Relaxed crystal structures

Sc5As4Te (P63/mmc), relaxed in PBEsol:
{"group": "P6_3/mmc", "cell": {"a": 3.881, "c": 31.67}, "sites": [["Sc", "2a", 0, 0, 0], ["As", "4f", "1/3", "2/3", 0.0484], ["Sc", "4f", "1/3", "2/3", 0.5955], ["As", "4e", 0, 0, 0.1454], ["Sc", "4f", "1/3", "2/3", 0.1899], ["Te", "2d", "1/3", "2/3", 0.75]]}
